Relaxed surfaces of CoAl (Pm-3m)

Miller indices refer to the conventional cell with roughly a = 2.8 Å. A slab's termination, or an adsorbate's site, needn't be the most stable one. Unless it was free, the lattice is the bulk crystal's, which may come from another functional.

A (110) slab (6 Al and 6 Co atoms), relaxed in r2SCAN:
12
Lattice="2.8822 0 0 0 3.9731 0 0 0 23.9527" pbc="T T F"
Co 0 0 7.024
Al 1.441 1.987 6.966
Al 1.441 0 8.977
Co 0 1.987 9.022
Co 0 0 10.983
Al 1.441 1.987 10.983
Al 1.441 0 12.97
Co 0 1.987 12.969
Co 0 0 14.931
Al 1.441 1.987 14.976
Co 0 1.987 16.929
Al 1.441 0 16.987

A (210) slab (36 Al and 36 Co atoms), relaxed in r2SCAN:
72
Lattice="5.6188 0 0 0 12.6298 0 0 0 25.5603" pbc="T T F"
Al 1.405 12.176 7.1
Al 4.214 12.176 7.1
Co 0 1.362 7.678
Co 2.809 1.362 7.678
Co 0 7.441 7.693
Co 2.809 7.441 7.693
Al 1.405 9.439 8.245
Al 4.214 9.439 8.245
Al 1.405 3.276 8.28
Al 4.214 3.276 8.28
Co 0 5.179 8.901
Co 2.809 5.179 8.901
Co 0 11.369 8.887
Co 2.809 11.369 8.887
Al 1.405 0.73 9.561
Al 4.214 0.73 9.561
Al 1.405 7.039 9.641
Al 4.214 7.039 9.641
Co 0 2.631 10.225
Co 2.809 2.631 10.225
Co 0 8.955 10.238
Co 2.809 8.955 10.238
Al 1.405 4.544 10.825
Al 4.214 4.544 10.825
Al 1.405 10.847 10.849
Al 4.214 10.847 10.849
Co 0 0.125 11.476
Co 2.809 0.125 11.476
Co 0 6.441 11.537
Co 2.809 6.441 11.537
Al 1.405 2.048 12.123
Al 4.214 2.048 12.123
Al 1.405 8.356 12.155
Al 4.214 8.356 12.155
Co 0 3.946 12.78
Co 2.809 3.946 12.78
Co 0 10.261 12.78
Co 2.809 10.261 12.78
Al 1.405 5.845 13.438
Al 4.214 5.845 13.438
Al 1.405 12.167 13.405
Al 4.214 12.167 13.405
Co 0 1.452 14.023
Co 2.809 1.452 14.023
Co 0 7.768 14.085
Co 2.809 7.768 14.085
Al 1.405 3.349 14.735
Al 4.214 3.349 14.735
Al 1.405 9.676 14.712
Al 4.214 9.676 14.712
Co 0 5.262 15.335
Co 2.809 5.262 15.335
Co 0 11.567 15.322
Co 2.809 11.567 15.322
Al 1.405 0.854 15.92
Al 4.214 0.854 15.92
Al 1.405 7.163 15.999
Al 4.214 7.163 15.999
Co 0 2.714 16.659
Co 2.809 2.714 16.659
Co 0 9.153 16.674
Co 2.809 9.153 16.674
Al 1.405 4.617 17.281
Al 4.214 4.617 17.281
Al 1.405 11.084 17.316
Al 4.214 11.084 17.316
Co 0 0.452 17.867
Co 2.809 0.452 17.867
Co 0 6.531 17.883
Co 2.809 6.531 17.883
Al 1.405 8.347 18.46
Al 4.214 8.347 18.46

A (211) slab (20 Al and 20 Co atoms, net moment 2.2 μB), relaxed in r2SCAN:
40
Lattice="4.9084 0 0 0 7.9462 0 0 0 25.685" pbc="T T F"
Al 2.404 0 7.048
Co 4.836 0 7.138
Al 0.868 2.045 8.155
Co 3.301 1.956 8.192
Al 0.868 5.901 8.155
Co 3.301 5.99 8.192
Co 1.722 3.973 9.33
Al 4.161 3.973 9.294
Co 1.67 0 9.407
Al 4.133 0 9.405
Co 0.091 1.992 10.521
Al 2.541 1.992 10.504
Co 0.091 5.954 10.521
Al 2.541 5.954 10.504
Al 0.948 3.973 11.649
Al 0.923 0 11.693
Co 3.374 0 11.704
Co 3.4 3.973 11.674
Co 1.777 1.987 12.842
Al 4.231 1.987 12.842
Co 1.777 5.96 12.842
Al 4.231 5.96 12.842
Co 0.153 0 14.011
Al 2.606 0 14.036
Co 0.18 3.973 13.981
Al 2.631 3.973 13.992
Al 1.012 1.981 15.181
Co 3.463 1.981 15.164
Al 1.012 5.965 15.181
Co 3.463 5.965 15.164
Co 1.884 3.973 16.278
Al 4.329 3.973 16.28
Co 1.832 0 16.355
Al 4.302 0 16.391
Al 2.685 1.928 17.53
Co 0.253 2.017 17.493
Co 0.253 5.929 17.493
Al 2.685 6.018 17.53
Co 3.626 3.973 18.547
Al 1.15 3.973 18.637

A (111) slab (14 Al and 14 Co atoms), relaxed in r2SCAN:
28
Lattice="3.9731 0 0 0 7.001 0 0 0 25.4697" pbc="T T F"
Co 1.987 5.877 7.26
Al 0 0.299 7.779
Al 1.987 3.456 7.785
Co 0 4.871 8.567
Co 1.987 1.24 8.701
Al 0 2.473 9.387
Al 1.987 5.976 9.581
Co 0 0.155 10.328
Co 1.987 3.622 10.265
Al 1.987 1.322 11.106
Al 0 4.816 11.058
Co 0 2.503 11.907
Co 1.987 5.993 11.958
Al 0 0.184 12.748
Al 1.987 3.671 12.721
Co 0 4.863 13.512
Co 1.987 1.353 13.562
Al 0 2.534 14.363
Al 1.987 6.041 14.411
Co 1.987 3.701 15.141
Co 0 0.234 15.205
Al 0 4.88 15.889
Al 1.987 1.383 16.083
Co 0 2.615 16.769
Co 1.987 5.985 16.903
Al 0 0.4 17.685
Al 1.987 3.557 17.69
Co 0 4.98 18.21
